Relaxed structures from a DFT study of an adlayer of SiH3 on Ru/Si-terminated CsCl-type RuSi(110)

They can include metastable forms and reference structures, such as a clean host or a free molecule. Learned potentials proposed many of the starting structures, and made any amorphous part.

A slab (H3Ru32Si33), relaxed in rev-vdW-DF2 with the first 32 atoms held:
68
Lattice="10.1525 0 0 -3.3842 9.5719 0 0 0 22.5" pbc="T T F"
Ru 0.846 1.196 6
Si 3.384 1.196 6
Ru 5.922 1.196 6
Si 8.46 1.196 6
Si 0 3.59 6
Ru 2.538 3.59 6
Si 5.076 3.59 6
Ru 7.614 3.59 6
Ru -0.846 5.982 6
Si 1.692 5.982 6
Ru 4.23 5.982 6
Si 6.768 5.982 6
Si -1.692 8.375 6
Ru 0.846 8.375 6
Si 3.384 8.375 6
Ru 5.922 8.375 6
Si 0 0 8.072
Ru 2.538 0 8.072
Si 5.076 0 8.072
Ru 7.614 0 8.072
Ru -0.846 2.393 8.072
Si 1.692 2.393 8.072
Ru 4.23 2.393 8.072
Si 6.768 2.393 8.072
Si -1.692 4.786 8.072
Ru 0.846 4.786 8.072
Si 3.384 4.786 8.072
Ru 5.922 4.786 8.072
Ru -2.538 7.179 8.072
Si 0 7.179 8.072
Ru 2.538 7.179 8.072
Si 5.076 7.179 8.072
Ru 0.883 1.171 10.128
Ru 5.916 1.206 10.109
Ru 2.549 3.587 10.109
Ru 7.616 3.592 10.084
Ru -0.847 5.99 10.088
Ru 4.233 5.985 10.084
Ru 0.81 8.402 10.128
Ru 5.93 8.377 10.088
Si 3.388 1.202 10.21
Si 8.46 1.198 10.183
Si -0.011 3.597 10.182
Si 5.094 3.615 10.15
Si 1.693 5.983 10.183
Si 6.765 5.978 10.178
Si -1.709 8.352 10.183
Si 3.394 8.368 10.182
Ru 9.281 2.391 12.124
Ru 0.826 4.813 12.127
Ru 5.905 4.761 12.115
Ru 2.544 7.155 12.124
Ru 7.598 7.156 12.126
Ru 4.261 9.562 12.127
Ru 4.204 2.357 12.195
Si 1.64 2.456 12.207
Si 1.768 9.544 12.206
Si 0.011 0.006 12.268
Ru 2.54 0 12.272
Si 6.737 2.358 12.316
Si 3.362 4.746 12.315
Si 8.451 4.767 12.268
Si 0.002 7.192 12.268
Si 5.062 7.163 12.269
H -0.88 9.535 14.012
Si 3.489 1.35 14.265
H 4.475 0.661 15.161
H 2.511 2.048 15.161

A slab (H3Ru32Si33), relaxed in rev-vdW-DF2 with the first 32 atoms held:
68
Lattice="10.1525 0 0 -3.3842 9.5719 0 0 0 22.5" pbc="T T F"
Ru 0.846 1.196 6
Si 3.384 1.196 6
Ru 5.922 1.196 6
Si 8.46 1.196 6
Si 0 3.59 6
Ru 2.538 3.59 6
Si 5.076 3.59 6
Ru 7.614 3.59 6
Ru -0.846 5.982 6
Si 1.692 5.982 6
Ru 4.23 5.982 6
Si 6.768 5.982 6
Si -1.692 8.375 6
Ru 0.846 8.375 6
Si 3.384 8.375 6
Ru 5.922 8.375 6
Si 0 0 8.072
Ru 2.538 0 8.072
Si 5.076 0 8.072
Ru 7.614 0 8.072
Ru -0.846 2.393 8.072
Si 1.692 2.393 8.072
Ru 4.23 2.393 8.072
Si 6.768 2.393 8.072
Si -1.692 4.786 8.072
Ru 0.846 4.786 8.072
Si 3.384 4.786 8.072
Ru 5.922 4.786 8.072
Ru -2.538 7.179 8.072
Si 0 7.179 8.072
Ru 2.538 7.179 8.072
Si 5.076 7.179 8.072
Ru 5.94 1.185 10.107
Ru 2.535 3.579 10.076
Ru 7.631 3.576 10.107
Ru -0.836 5.973 10.075
Ru 4.239 5.989 10.076
Ru 0.858 8.369 10.075
Ru 0.793 1.215 10.18
Si 3.393 1.2 10.167
Si 8.445 1.207 10.205
Si 0.008 3.614 10.169
Si 5.067 3.596 10.181
Si 1.697 5.978 10.165
Si 6.768 5.973 10.167
Si -1.662 8.354 10.164
Si 3.363 8.359 10.169
Ru 5.887 8.419 10.18
Ru 4.195 2.4 12.123
Ru 0.874 4.783 12.112
Ru 5.903 4.816 12.123
Ru -2.497 7.105 12.105
Ru 2.549 7.153 12.112
Ru -0.763 9.557 12.105
Si 1.676 2.392 12.231
Si 6.669 2.463 12.21
Si 5.071 7.194 12.231
Si -3.162 9.414 12.243
Ru 7.479 0.072 12.264
Ru 9.193 2.495 12.264
Si -1.693 4.801 12.303
Si 3.393 4.779 12.272
Si 0.012 7.17 12.262
Si 1.677 9.568 12.303
Si 9.07 0.764 13.915
H 7.432 0.085 13.977
H 9.165 2.534 13.978
H 9.346 0.567 15.362

A slab (H6Ru32Si34), relaxed in rev-vdW-DF2 with the first 32 atoms held:
72
Lattice="10.1525 0 0 -3.3842 9.5719 0 0 0 22.5" pbc="T T F"
Ru 0.846 1.196 6
Si 3.384 1.196 6
Ru 5.922 1.196 6
Si 8.46 1.196 6
Si 0 3.59 6
Ru 2.538 3.59 6
Si 5.076 3.59 6
Ru 7.614 3.59 6
Ru -0.846 5.982 6
Si 1.692 5.982 6
Ru 4.23 5.982 6
Si 6.768 5.982 6
Si -1.692 8.375 6
Ru 0.846 8.375 6
Si 3.384 8.375 6
Ru 5.922 8.375 6
Si 0 0 8.072
Ru 2.538 0 8.072
Si 5.076 0 8.072
Ru 7.614 0 8.072
Ru -0.846 2.393 8.072
Si 1.692 2.393 8.072
Ru 4.23 2.393 8.072
Si 6.768 2.393 8.072
Si -1.692 4.786 8.072
Ru 0.846 4.786 8.072
Si 3.384 4.786 8.072
Ru 5.922 4.786 8.072
Ru -2.538 7.179 8.072
Si 0 7.179 8.072
Ru 2.538 7.179 8.072
Si 5.076 7.179 8.072
Ru 0.813 1.22 10.144
Ru 5.962 1.17 10.119
Ru 2.498 3.616 10.119
Ru 7.647 3.566 10.144
Ru -0.808 5.954 10.119
Ru 4.231 5.982 10.079
Ru 0.845 8.376 10.079
Ru 5.884 8.404 10.119
Si 3.395 1.19 10.18
Si 8.456 1.191 10.169
Si 0.004 3.595 10.169
Si 5.066 3.596 10.18
Si 1.706 6.002 10.156
Si 6.759 5.99 10.18
Si -1.683 8.368 10.18
Si 3.37 8.356 10.156
Ru 4.231 2.393 12.109
Ru 5.882 4.815 12.128
Ru -2.538 7.179 12.109
Ru 2.538 7.178 12.1
Ru -0.805 9.544 12.128
Si 1.746 2.336 12.233
Si 6.715 2.451 12.233
Si 8.388 4.817 12.233
Si -3.312 9.541 12.233
Si 5.084 0.023 12.264
Ru 7.621 0.009 12.256
Ru 9.305 2.393 12.34
Ru 0.839 4.776 12.257
Si 3.377 4.763 12.264
Si -0.019 7.164 12.264
Si 5.096 7.194 12.263
H 0.968 4.96 13.96
H 4.109 9.396 13.959
Si 8.472 1.216 14.293
Si -0.013 3.569 14.293
H 9.436 0.497 15.187
H 7.471 1.885 15.184
H 0.987 2.898 15.184
H -0.977 4.288 15.187

A slab (H6Ru32Si34), relaxed in rev-vdW-DF2 with the first 32 atoms held:
72
Lattice="10.1525 0 0 -3.3842 9.5719 0 0 0 22.5" pbc="T T F"
Ru 0.846 1.196 6
Si 3.384 1.196 6
Ru 5.922 1.196 6
Si 8.46 1.196 6
Si 0 3.59 6
Ru 2.538 3.59 6
Si 5.076 3.59 6
Ru 7.614 3.59 6
Ru -0.846 5.982 6
Si 1.692 5.982 6
Ru 4.23 5.982 6
Si 6.768 5.982 6
Si -1.692 8.375 6
Ru 0.846 8.375 6
Si 3.384 8.375 6
Ru 5.922 8.375 6
Si 0 0 8.072
Ru 2.538 0 8.072
Si 5.076 0 8.072
Ru 7.614 0 8.072
Ru -0.846 2.393 8.072
Si 1.692 2.393 8.072
Ru 4.23 2.393 8.072
Si 6.768 2.393 8.072
Si -1.692 4.786 8.072
Ru 0.846 4.786 8.072
Si 3.384 4.786 8.072
Ru 5.922 4.786 8.072
Ru -2.538 7.179 8.072
Si 0 7.179 8.072
Ru 2.538 7.179 8.072
Si 5.076 7.179 8.072
Ru 5.923 1.196 10.082
Ru 2.525 3.602 10.104
Ru 7.658 3.558 10.128
Ru -0.845 5.982 10.116
Ru 4.23 5.983 10.078
Ru 0.803 8.407 10.129
Ru 5.937 8.363 10.105
Ru 0.846 1.197 10.156
Si 3.41 1.218 10.182
Si 8.434 1.175 10.182
Si 0.002 3.588 10.204
Si 5.08 3.596 10.168
Si 1.718 6.001 10.159
Si 6.743 5.964 10.159
Si -1.694 8.376 10.205
Si 3.381 8.369 10.168
Ru 4.277 2.426 12.118
Ru 5.91 4.79 12.113
Ru 2.55 7.175 12.114
Ru 4.184 9.538 12.118
Si 10.069 0.017 12.19
Si 1.776 2.378 12.189
Ru 0.819 4.724 12.196
Si 8.418 4.867 12.213
Si 0.043 7.098 12.214
Ru -2.51 7.24 12.197
Si 5.06 0.009 12.285
Ru -0.846 2.397 12.283
Si 6.784 2.383 12.284
Si 3.364 4.792 12.322
Si 5.098 7.173 12.324
Ru -0.849 9.571 12.283
H 2.568 0.047 14.02
H 9.275 2.352 14.021
Si 0.103 3.743 14.277
Si -1.794 8.223 14.276
H 1.082 3.063 15.185
H -0.878 4.442 15.169
H -0.811 7.528 15.168
H -2.776 8.899 15.185

A slab (H6Ru32Si34), relaxed in rev-vdW-DF2 with the first 32 atoms held:
72
Lattice="10.1525 0 0 -3.3842 9.5719 0 0 0 22.5" pbc="T T F"
Ru 0.846 1.196 6
Si 3.384 1.196 6
Ru 5.922 1.196 6
Si 8.46 1.196 6
Si 0 3.59 6
Ru 2.538 3.59 6
Si 5.076 3.59 6
Ru 7.614 3.59 6
Ru -0.846 5.982 6
Si 1.692 5.982 6
Ru 4.23 5.982 6
Si 6.768 5.982 6
Si -1.692 8.375 6
Ru 0.846 8.375 6
Si 3.384 8.375 6
Ru 5.922 8.375 6
Si 0 0 8.072
Ru 2.538 0 8.072
Si 5.076 0 8.072
Ru 7.614 0 8.072
Ru -0.846 2.393 8.072
Si 1.692 2.393 8.072
Ru 4.23 2.393 8.072
Si 6.768 2.393 8.072
Si -1.692 4.786 8.072
Ru 0.846 4.786 8.072
Si 3.384 4.786 8.072
Ru 5.922 4.786 8.072
Ru -2.538 7.179 8.072
Si 0 7.179 8.072
Ru 2.538 7.179 8.072
Si 5.076 7.179 8.072
Ru 0.887 1.168 10.127
Ru 5.905 1.213 10.107
Ru 2.514 3.61 10.138
Ru 7.62 3.592 10.079
Ru -0.805 5.954 10.127
Ru 4.213 5.999 10.107
Ru 0.822 8.396 10.138
Ru 5.928 8.378 10.079
Si 3.387 1.201 10.204
Si 8.456 1.193 10.169
Si -0.025 3.567 10.181
Si 5.106 3.611 10.157
Si 1.695 5.987 10.204
Si 6.764 5.979 10.169
Si -1.717 8.353 10.181
Si 3.414 8.397 10.157
Ru 9.269 2.357 12.117
Ru 5.942 4.777 12.113
Ru 7.577 7.143 12.117
Ru 4.25 9.563 12.113
Ru 4.195 2.346 12.199
Si 1.633 2.441 12.188
Si 3.449 4.745 12.211
Ru 2.503 7.132 12.199
Si -0.059 7.227 12.188
Si 1.758 9.531 12.211
Ru 2.532 0.016 12.279
Si 6.732 2.376 12.324
Ru 0.841 4.801 12.28
Si 8.458 4.755 12.29
Si 5.04 7.162 12.324
Si 6.766 9.541 12.29
H 0.828 4.743 14.017
H -0.865 9.53 14.017
Si 3.494 1.353 14.277
Si 1.801 6.14 14.277
H 4.474 0.669 15.181
H 2.514 2.047 15.173
H 2.781 5.456 15.181
H 0.819 6.833 15.173

A slab (H6Ru32Si34), relaxed in rev-vdW-DF2 with the first 32 atoms held:
72
Lattice="10.1525 0 0 -3.3842 9.5719 0 0 0 22.5" pbc="T T F"
Ru 0.846 1.196 6
Si 3.384 1.196 6
Ru 5.922 1.196 6
Si 8.46 1.196 6
Si 0 3.59 6
Ru 2.538 3.59 6
Si 5.076 3.59 6
Ru 7.614 3.59 6
Ru -0.846 5.982 6
Si 1.692 5.982 6
Ru 4.23 5.982 6
Si 6.768 5.982 6
Si -1.692 8.375 6
Ru 0.846 8.375 6
Si 3.384 8.375 6
Ru 5.922 8.375 6
Si 0 0 8.072
Ru 2.538 0 8.072
Si 5.076 0 8.072
Ru 7.614 0 8.072
Ru -0.846 2.393 8.072
Si 1.692 2.393 8.072
Ru 4.23 2.393 8.072
Si 6.768 2.393 8.072
Si -1.692 4.786 8.072
Ru 0.846 4.786 8.072
Si 3.384 4.786 8.072
Ru 5.922 4.786 8.072
Ru -2.538 7.179 8.072
Si 0 7.179 8.072
Ru 2.538 7.179 8.072
Si 5.076 7.179 8.072
Ru 0.836 1.209 10.096
Ru 5.955 1.17 10.119
Ru 2.503 3.611 10.119
Ru 7.629 3.584 10.096
Ru -0.813 5.956 10.119
Ru 4.22 5.995 10.096
Ru 0.861 8.37 10.096
Ru 5.887 8.397 10.119
Si 3.386 1.198 10.175
Si 8.455 1.188 10.192
Si 0 3.59 10.186
Si 5.078 3.593 10.188
Si 1.686 5.974 10.193
Si 6.77 5.985 10.175
Si -1.69 8.378 10.189
Si 3.384 8.376 10.186
Ru 2.564 0.037 12.125
Ru 4.216 2.372 12.126
Ru 5.948 4.823 12.125
Ru 7.6 7.158 12.126
Ru 9.251 2.316 12.181
Si 6.719 2.451 12.197
Si 3.456 4.758 12.198
Ru 2.483 7.102 12.181
Si -0.05 7.238 12.197
Si -3.313 9.544 12.198
Si 1.661 2.386 12.317
Ru 0.84 4.776 12.263
Si 8.464 4.754 12.318
Si 5.045 7.172 12.319
Si 1.696 9.54 12.319
Ru 4.224 9.562 12.263
H 0.835 4.769 14.022
H 4.219 9.556 14.021
Si 8.569 1.351 14.287
Si 1.799 6.136 14.287
H 9.554 0.667 15.188
H 7.597 2.053 15.187
H 2.784 5.454 15.189
H 0.825 6.837 15.187

A slab (H9Ru32Si35), relaxed in rev-vdW-DF2 with the first 32 atoms held:
76
Lattice="10.1525 0 0 -3.3842 9.5719 0 0 0 22.5" pbc="T T F"
Ru 0.846 1.196 6
Si 3.384 1.196 6
Ru 5.922 1.196 6
Si 8.46 1.196 6
Si 0 3.59 6
Ru 2.538 3.59 6
Si 5.076 3.59 6
Ru 7.614 3.59 6
Ru -0.846 5.982 6
Si 1.692 5.982 6
Ru 4.23 5.982 6
Si 6.768 5.982 6
Si -1.692 8.375 6
Ru 0.846 8.375 6
Si 3.384 8.375 6
Ru 5.922 8.375 6
Si 0 0 8.072
Ru 2.538 0 8.072
Si 5.076 0 8.072
Ru 7.614 0 8.072
Ru -0.846 2.393 8.072
Si 1.692 2.393 8.072
Ru 4.23 2.393 8.072
Si 6.768 2.393 8.072
Si -1.692 4.786 8.072
Ru 0.846 4.786 8.072
Si 3.384 4.786 8.072
Ru 5.922 4.786 8.072
Ru -2.538 7.179 8.072
Si 0 7.179 8.072
Ru 2.538 7.179 8.072
Si 5.076 7.179 8.072
Ru 0.897 1.165 10.121
Ru 5.881 1.23 10.147
Ru 7.572 3.626 10.12
Ru -0.804 5.949 10.117
Ru 4.251 5.972 10.137
Si -1.718 8.359 10.146
Ru 0.829 8.396 10.131
Ru 5.919 8.377 10.07
Si 3.384 1.192 10.162
Si 8.471 1.187 10.156
Si -0.023 3.573 10.18
Ru 2.536 3.59 10.173
Si 5.085 3.598 10.16
Si 1.688 5.985 10.195
Si 6.781 6.004 10.151
Si 3.412 8.398 10.159
Ru 9.292 2.35 12.094
Ru 7.595 7.186 12.092
Ru 4.265 9.557 12.109
Si 6.82 2.335 12.248
Si 1.618 2.433 12.205
Si 3.386 4.798 12.182
Ru 2.503 7.129 12.191
Si -0.046 7.227 12.173
Si 1.76 9.526 12.223
Si 0.006 0.011 12.313
Ru 2.562 0.012 12.267
Ru 0.811 4.829 12.287
Ru 5.923 4.771 12.267
Si 8.452 4.755 12.25
Si 5.042 7.172 12.263
Ru 4.215 2.404 12.352
H 0.841 4.783 14.043
H 6.011 4.982 13.968
H -0.956 9.378 13.959
Si 3.35 1.252 14.296
Si 5.176 3.489 14.297
Si 1.686 6.25 14.28
H 6.254 2.808 15.082
H 0.629 6.959 15.075
H 4.303 0.571 15.232
H 2.313 1.904 15.157
H 4.266 4.117 15.303
H 2.63 5.68 15.288

A slab (H9Ru32Si35), relaxed in rev-vdW-DF2 with the first 32 atoms held:
76
Lattice="10.1525 0 0 -3.3842 9.5719 0 0 0 22.5" pbc="T T F"
Ru 0.846 1.196 6
Si 3.384 1.196 6
Ru 5.922 1.196 6
Si 8.46 1.196 6
Si 0 3.59 6
Ru 2.538 3.59 6
Si 5.076 3.59 6
Ru 7.614 3.59 6
Ru -0.846 5.982 6
Si 1.692 5.982 6
Ru 4.23 5.982 6
Si 6.768 5.982 6
Si -1.692 8.375 6
Ru 0.846 8.375 6
Si 3.384 8.375 6
Ru 5.922 8.375 6
Si 0 0 8.072
Ru 2.538 0 8.072
Si 5.076 0 8.072
Ru 7.614 0 8.072
Ru -0.846 2.393 8.072
Si 1.692 2.393 8.072
Ru 4.23 2.393 8.072
Si 6.768 2.393 8.072
Si -1.692 4.786 8.072
Ru 0.846 4.786 8.072
Si 3.384 4.786 8.072
Ru 5.922 4.786 8.072
Ru -2.538 7.179 8.072
Si 0 7.179 8.072
Ru 2.538 7.179 8.072
Si 5.076 7.179 8.072
Ru 0.805 1.218 10.118
Ru 5.917 1.197 10.109
Ru 2.54 3.584 10.109
Ru -0.828 5.968 10.095
Ru 0.88 8.344 10.118
Ru 5.902 8.388 10.095
Si 3.365 1.17 10.16
Si 8.463 1.186 10.183
Si -0.016 3.571 10.188
Si 5.08 3.595 10.198
Ru 7.602 3.593 10.154
Si 1.681 5.981 10.183
Ru 4.237 5.972 10.154
Si 6.792 6.016 10.182
Si -1.687 8.383 10.161
Si 3.372 8.354 10.188
Ru -2.487 7.251 12.11
Ru -0.851 9.565 12.114
Si 5.029 0.073 12.214
Si 6.8 2.295 12.207
Si 1.777 2.373 12.215
Ru 4.285 2.471 12.19
Ru 0.769 4.681 12.183
Si 3.281 4.783 12.207
Si 8.421 4.87 12.192
Si 5.169 7.17 12.192
Ru 4.157 9.465 12.183
Ru 9.288 2.365 12.264
Ru 5.928 4.794 12.292
Si 0.005 7.148 12.339
Ru 2.518 7.152 12.264
Si 6.738 9.567 12.338
H 9.266 2.386 14.03
H 5.958 4.831 14.028
H 2.549 7.136 14.03
Si 4.972 3.441 14.28
Si 0.095 3.735 14.295
Si 3.49 8.514 14.295
H 5.944 2.743 15.183
H 1.069 3.04 15.2
H 3.99 4.123 15.185
H -0.864 4.457 15.195
H 4.489 7.85 15.194
H 2.511 9.201 15.2

A slab (H9Ru32Si35), relaxed in rev-vdW-DF2 with the first 32 atoms held:
76
Lattice="10.1525 0 0 -3.3842 9.5719 0 0 0 22.5" pbc="T T F"
Ru 0.846 1.196 6
Si 3.384 1.196 6
Ru 5.922 1.196 6
Si 8.46 1.196 6
Si 0 3.59 6
Ru 2.538 3.59 6
Si 5.076 3.59 6
Ru 7.614 3.59 6
Ru -0.846 5.982 6
Si 1.692 5.982 6
Ru 4.23 5.982 6
Si 6.768 5.982 6
Si -1.692 8.375 6
Ru 0.846 8.375 6
Si 3.384 8.375 6
Ru 5.922 8.375 6
Si 0 0 8.072
Ru 2.538 0 8.072
Si 5.076 0 8.072
Ru 7.614 0 8.072
Ru -0.846 2.393 8.072
Si 1.692 2.393 8.072
Ru 4.23 2.393 8.072
Si 6.768 2.393 8.072
Si -1.692 4.786 8.072
Ru 0.846 4.786 8.072
Si 3.384 4.786 8.072
Ru 5.922 4.786 8.072
Ru -2.538 7.179 8.072
Si 0 7.179 8.072
Ru 2.538 7.179 8.072
Si 5.076 7.179 8.072
Ru 0.867 1.19 10.15
Ru 2.592 3.554 10.125
Si 5.087 3.627 10.148
Ru 7.633 3.581 10.095
Ru -0.893 6.012 10.117
Ru 4.229 5.994 10.07
Si 6.758 5.97 10.149
Ru 0.802 8.403 10.145
Si 3.393 1.204 10.167
Ru 5.925 1.188 10.155
Si 8.453 1.2 10.197
Si 0.007 3.616 10.155
Si 1.699 5.966 10.153
Si 3.375 8.347 10.184
Si -1.694 8.368 10.158
Ru 5.921 8.38 10.159
Ru 0.857 4.777 12.089
Ru 5.914 4.829 12.093
Ru 2.532 7.115 12.112
Si 0.015 0.031 12.182
Si 1.596 2.414 12.232
Ru 9.223 2.36 12.204
Si 6.726 2.461 12.17
Si 0.059 7.126 12.247
Si 5.053 7.179 12.237
Si 1.734 9.494 12.207
Ru 2.538 0.037 12.346
Ru 4.252 2.382 12.276
Si -1.678 4.775 12.262
Si 3.369 4.762 12.307
Ru -2.494 7.197 12.272
Ru 4.243 9.561 12.283
H 4.377 2.597 13.965
H 7.436 7.071 13.971
H 4.19 9.539 14.027
Si 3.349 1.219 14.296
Si 8.416 1.443 14.283
Si -1.569 8.341 14.294
H 7.336 2.125 15.071
H -0.566 7.569 15.095
H 4.315 0.539 15.219
H 2.389 1.964 15.172
H 9.347 0.868 15.3
H -2.477 8.991 15.29

A slab (H9Ru32Si35), relaxed in rev-vdW-DF2 with the first 32 atoms held:
76
Lattice="10.1525 0 0 -3.3842 9.5719 0 0 0 22.5" pbc="T T F"
Ru 0.846 1.196 6
Si 3.384 1.196 6
Ru 5.922 1.196 6
Si 8.46 1.196 6
Si 0 3.59 6
Ru 2.538 3.59 6
Si 5.076 3.59 6
Ru 7.614 3.59 6
Ru -0.846 5.982 6
Si 1.692 5.982 6
Ru 4.23 5.982 6
Si 6.768 5.982 6
Si -1.692 8.375 6
Ru 0.846 8.375 6
Si 3.384 8.375 6
Ru 5.922 8.375 6
Si 0 0 8.072
Ru 2.538 0 8.072
Si 5.076 0 8.072
Ru 7.614 0 8.072
Ru -0.846 2.393 8.072
Si 1.692 2.393 8.072
Ru 4.23 2.393 8.072
Si 6.768 2.393 8.072
Si -1.692 4.786 8.072
Ru 0.846 4.786 8.072
Si 3.384 4.786 8.072
Ru 5.922 4.786 8.072
Ru -2.538 7.179 8.072
Si 0 7.179 8.072
Ru 2.538 7.179 8.072
Si 5.076 7.179 8.072
Ru 0.88 1.18 10.135
Ru 5.943 1.187 10.132
Ru 2.544 3.585 10.113
Ru 7.638 3.58 10.097
Ru -0.83 5.969 10.094
Ru 4.191 6.014 10.12
Ru 5.883 8.405 10.117
Si 3.386 1.196 10.199
Si 8.465 1.201 10.193
Si -0.004 3.6 10.152
Si 5.096 3.621 10.161
Si 1.696 5.99 10.192
Si 6.765 5.976 10.162
Si -1.715 8.345 10.178
Ru 0.836 8.383 10.151
Si 3.391 8.373 10.195
Ru 5.93 4.809 12.111
Ru 7.567 7.124 12.112
Ru 4.193 2.322 12.197
Ru 9.283 2.348 12.184
Si 1.643 2.464 12.216
Si 6.718 2.455 12.204
Si 3.425 4.706 12.218
Ru 0.889 4.855 12.182
Si -0.095 7.179 12.19
Si -3.322 9.532 12.191
Si 1.763 9.55 12.196
Ru 2.549 0.001 12.285
Ru 7.646 0.03 12.264
Ru 2.527 7.173 12.262
Si 5.059 7.178 12.33
Si -1.678 4.763 12.356
H 7.602 0.036 14.025
H 2.503 7.194 14.028
H -0.895 9.545 14.021
Si 3.477 1.359 14.282
Si 8.596 1.386 14.287
Si 1.563 5.816 14.29
H 4.444 0.673 15.2
H 9.572 0.692 15.189
H 2.492 2.057 15.172
H 7.637 2.107 15.187
H 2.539 5.126 15.194
H 0.558 6.477 15.186

A slab (H12Ru32Si36), relaxed in rev-vdW-DF2 with the first 32 atoms held:
80
Lattice="10.1525 0 0 -3.3842 9.5719 0 0 0 22.5" pbc="T T F"
Ru 0.846 1.196 6
Si 3.384 1.196 6
Ru 5.922 1.196 6
Si 8.46 1.196 6
Si 0 3.59 6
Ru 2.538 3.59 6
Si 5.076 3.59 6
Ru 7.614 3.59 6
Ru -0.846 5.982 6
Si 1.692 5.982 6
Ru 4.23 5.982 6
Si 6.768 5.982 6
Si -1.692 8.375 6
Ru 0.846 8.375 6
Si 3.384 8.375 6
Ru 5.922 8.375 6
Si 0 0 8.072
Ru 2.538 0 8.072
Si 5.076 0 8.072
Ru 7.614 0 8.072
Ru -0.846 2.393 8.072
Si 1.692 2.393 8.072
Ru 4.23 2.393 8.072
Si 6.768 2.393 8.072
Si -1.692 4.786 8.072
Ru 0.846 4.786 8.072
Si 3.384 4.786 8.072
Ru 5.922 4.786 8.072
Ru -2.538 7.179 8.072
Si 0 7.179 8.072
Ru 2.538 7.179 8.072
Si 5.076 7.179 8.072
Ru 0.898 1.155 10.118
Si 8.48 1.211 10.143
Si -0.02 3.574 10.144
Ru 7.561 3.631 10.119
Ru -0.793 5.94 10.119
Si 6.788 5.998 10.144
Si -1.712 8.36 10.143
Ru 5.87 8.416 10.118
Si 3.379 1.188 10.158
Ru 5.915 1.202 10.171
Ru 2.547 3.583 10.171
Si 5.081 3.598 10.158
Si 1.686 5.973 10.158
Ru 4.221 5.989 10.171
Ru 0.854 8.369 10.171
Si 3.389 8.384 10.158
Ru 9.305 2.392 12.069
Ru -2.536 7.179 12.069
Si 5.076 0 12.197
Si 1.628 2.425 12.195
Si 6.832 2.36 12.195
Si 3.384 4.786 12.198
Si 5.141 7.147 12.194
Si -0.063 7.212 12.195
Si 0 0 12.265
Ru 2.543 0.04 12.278
Si -1.692 4.786 12.265
Ru 0.853 4.821 12.278
Ru 5.914 4.75 12.279
Ru 4.225 9.531 12.279
Ru 4.233 2.392 12.359
Ru 2.533 7.18 12.359
H 7.702 0.163 13.988
H 0.757 4.62 13.987
H 6.016 4.948 13.988
H -0.93 9.406 13.987
Si 3.247 1.339 14.303
Si 5.217 3.446 14.302
Si 1.551 6.124 14.303
Si 3.522 8.231 14.303
H 2.163 2.035 15.069
H 6.303 2.752 15.067
H 0.465 6.816 15.068
H 4.606 7.534 15.067
H 4.15 0.742 15.337
H 4.314 4.041 15.338
H 2.456 5.529 15.338
H 2.619 8.827 15.338

A slab (H12Ru32Si36), relaxed in rev-vdW-DF2 with the first 32 atoms held:
80
Lattice="10.1525 0 0 -3.3842 9.5719 0 0 0 22.5" pbc="T T F"
Ru 0.846 1.196 6
Si 3.384 1.196 6
Ru 5.922 1.196 6
Si 8.46 1.196 6
Si 0 3.59 6
Ru 2.538 3.59 6
Si 5.076 3.59 6
Ru 7.614 3.59 6
Ru -0.846 5.982 6
Si 1.692 5.982 6
Ru 4.23 5.982 6
Si 6.768 5.982 6
Si -1.692 8.375 6
Ru 0.846 8.375 6
Si 3.384 8.375 6
Ru 5.922 8.375 6
Si 0 0 8.072
Ru 2.538 0 8.072
Si 5.076 0 8.072
Ru 7.614 0 8.072
Ru -0.846 2.393 8.072
Si 1.692 2.393 8.072
Ru 4.23 2.393 8.072
Si 6.768 2.393 8.072
Si -1.692 4.786 8.072
Ru 0.846 4.786 8.072
Si 3.384 4.786 8.072
Ru 5.922 4.786 8.072
Ru -2.538 7.179 8.072
Si 0 7.179 8.072
Ru 2.538 7.179 8.072
Si 5.076 7.179 8.072
Ru 0.846 1.197 10.107
Ru 5.922 1.198 10.148
Ru 2.538 3.589 10.147
Ru 7.614 3.59 10.106
Ru -0.845 5.982 10.148
Ru 4.231 5.982 10.107
Ru 0.847 8.376 10.107
Ru 5.923 8.375 10.148
Si 3.377 1.186 10.174
Si 8.468 1.208 10.173
Si 0.026 3.624 10.183
Si 5.052 3.554 10.183
Si 1.7 5.993 10.174
Si 6.761 5.971 10.174
Si -1.717 8.34 10.183
Si 3.409 8.412 10.182
Si -0.032 0.105 12.217
Si 1.724 2.287 12.216
Si 6.881 2.398 12.217
Ru -0.742 2.541 12.178
Ru 5.818 4.637 12.177
Si 8.35 4.781 12.217
Si 3.352 4.892 12.218
Si 5.109 7.071 12.216
Si 0.112 7.183 12.217
Ru 2.643 7.326 12.177
Ru -0.95 9.423 12.178
Si 1.581 9.566 12.218
Ru 7.661 0.065 12.264
Ru 4.183 2.327 12.266
Ru 0.894 4.851 12.265
Ru 7.568 7.112 12.265
H 7.647 0.048 14.033
H 4.196 2.343 14.033
H 0.88 4.832 14.034
H 7.579 7.13 14.033
Si -0.082 3.474 14.293
Si 5.157 3.703 14.292
Si 3.304 8.261 14.292
Si -1.612 8.489 14.293
H 0.878 2.758 15.197
H 6.151 3.036 15.197
H -1.074 4.142 15.198
H 4.196 4.417 15.197
H 4.263 7.546 15.196
H -0.617 7.823 15.197
H 2.311 8.929 15.197
H -2.573 9.203 15.197
